Relaxed structures from a DFT study of an O vacancy holding one H in amorphous In-Ga-Zn oxide (In:Ga:Zn = 10:1:1)

They can include metastable forms and reference structures, such as a clean host or a free molecule. Learned potentials proposed many of the starting structures, and made any amorphous part.

A periodic cell (Ga6HIn60O104Zn6, charge +1), relaxed in HSE06:
177
Lattice="13.3122 0 0 0 13.3122 0 0 0 13.3122" pbc="T T T"
O 4.915 6.272 0.1
In 2.215 2.737 0.436
In 12.041 8.681 0.447
O 2.881 0.684 0.549
Zn 7.053 5.961 0.566
O 9.987 8.103 0.711
In 10.031 3.63 0.793
In 7.982 8.915 0.76
In 7.474 12.534 0.757
O 6.418 4.118 0.852
O 9.117 5.504 0.89
O 6.234 0.941 0.992
O 5.758 9.217 0.957
O 1.128 11.693 0.969
O 10.979 1.695 1.075
O 3.651 4.066 1.115
In 2.769 6.096 1.165
O 3.262 8.149 1.219
Zn 5.003 10.998 1.175
Zn 12.912 1.966 1.266
Ga 7.307 2.492 1.309
In 12.346 12.168 1.31
In 1.896 9.744 1.414
O 11.855 4.625 1.553
O 8.122 10.746 1.62
O 11.912 10.256 1.85
O 12.408 7.32 1.913
In 10.598 6.438 2.03
O 0.154 0.358 2.213
O 7.107 7.252 2.233
O 3.405 11.076 2.189
O 1.22 2.84 2.304
O 8.845 2.882 2.439
In 5.055 7.955 2.496
In 2.196 12.901 2.537
In 5.26 4.297 2.717
O 8.128 13.304 2.676
In 9.924 1.124 2.947
O 1.503 5.899 2.898
O 6.356 2.54 3.025
O 4.227 6.136 3.013
O 5.875 11.782 3.057
O 11.062 12.657 3.092
In 13.15 4.164 3.232
O 1.358 9.126 3.389
O 3.759 0.632 3.54
In 5.858 0.563 3.458
In 0.154 7.498 3.616
In 7.995 11.344 3.554
Ga 7.81 6.439 3.704
O 9.637 6.354 3.827
In 11.347 10.505 3.835
O 11.797 2.424 3.888
In 12.693 0.405 4.244
In 2.484 2.364 4.159
O 3.898 3.843 4.213
O 6.886 4.925 4.201
Ga 2.807 5.36 4.185
O 9.423 9.833 4.172
In 4.301 10.929 4.175
O 4.832 8.935 4.298
O 12.48 5.824 4.481
O 1.378 0.691 4.565
O 2.353 11.564 4.564
In 7.74 2.909 4.665
O 1.292 4.032 4.811
O 12.283 8.872 4.88
O 12.78 11.63 4.941
O 9.299 1.342 4.973
In 0.993 10.103 5.24
O 7.414 7.331 5.285
O 6.417 1.253 5.391
In 10.648 5.598 5.52
O 7.667 11.668 5.505
O 2.677 6.309 5.748
O 9.38 3.954 5.814
In 8.83 8.718 5.777
In 11.013 2.46 5.92
In 2.839 13.136 5.852
In 4.174 8.001 6.027
O 4.656 11.746 6.14
In 0.56 5.39 6.222
O 12.171 0.758 6.259
O 3.209 1.809 6.255
In 6.728 5.633 6.368
In 8.792 13.223 6.427
O 2.592 9.299 6.517
O 6.87 3.548 6.655
O 11.94 4.315 6.68
O 10.193 7.331 6.683
In 5.201 2.273 6.806
O 0.326 7.334 6.919
In 11.989 8.531 6.999
O 10.344 11.853 7.049
In 12.424 12.093 7.043
O 5.048 6.468 7.058
O 0.089 10.165 7.215
In 6.562 10.887 7.151
O 8.228 9.598 7.486
O 9.76 1.632 7.637
Zn 2.236 2.852 7.642
Zn 3.42 5.457 7.598
O 5.151 9.286 7.583
O 2.246 12.392 7.737
In 3.633 10.816 7.812
In 8.617 3.412 7.912
O 1.194 4.441 7.925
O 4.067 3.7 8.005
O 7.544 12.605 7.977
O 7.973 5.542 8.093
In 1.541 8.431 8.201
In 9.665 10.683 8.605
O 5.335 1.417 8.72
In 9.708 6.435 8.729
In 12.473 4.472 8.828
O 11.773 6.489 8.843
O 11.261 9.361 8.825
O 2.877 6.828 8.889
O 12.788 12.992 8.929
In 11.12 1.121 9.133
O 10.25 4.29 9.104
O 5.215 11.686 9.14
Ga 6.258 13.24 9.122
O 2.282 1.912 9.368
O 2.936 9.637 9.401
O 12.614 2.508 9.471
In 4.584 8.083 9.458
In 1.727 13.208 9.536
O 7.777 3.203 9.832
O 6.477 7.284 9.796
In 4.216 2.768 9.98
In 6.897 5.256 10.014
O 0.606 8.066 10.148
O 8.274 10.61 10.127
O 10.351 12.455 10.077
In 11.825 7.944 10.295
O 9.565 7.7 10.419
O 5.023 4.684 10.612
O 7.218 0.113 10.689
O 0.325 4.803 10.679
O 10.097 1.886 10.841
Ga 9.668 3.734 10.807
In 1.813 6.264 10.802
In 0.878 2.643 10.886
In 7.593 8.715 10.88
O 0.93 11.303 10.877
Ga 8.623 12.229 10.895
In 12.429 12.287 10.883
O 5.494 9.302 11.13
In 4.704 11.21 11.151
O 3.542 12.997 11.187
O 0.745 0.516 11.335
Zn 7.37 1.999 11.32
O 8.545 5.16 11.275
In 1.772 9.416 11.34
O 3.176 7.727 11.367
O 5.443 2.269 11.784
O 2.873 3.205 11.761
O 10.854 4.304 12.231
O 11.762 7.083 12.216
In 9.612 6.586 12.349
H 8.155 9.825 12.392
O 3.191 10.491 12.523
In 1.953 12.435 12.52
In 10.209 0.893 12.631
In 4.806 4.26 12.63
O 7.582 7.384 12.649
O 8.933 12.592 12.658
O 11.734 12.724 12.747
In 4.742 0.638 12.821
In 12.8 5.007 12.76
In 4.605 8.24 12.763
O 1.423 5.829 12.919
O 0.244 2.935 12.97
O 5.656 12.01 12.954
O 8.469 2.295 13.058
O 0.617 9.158 13.12
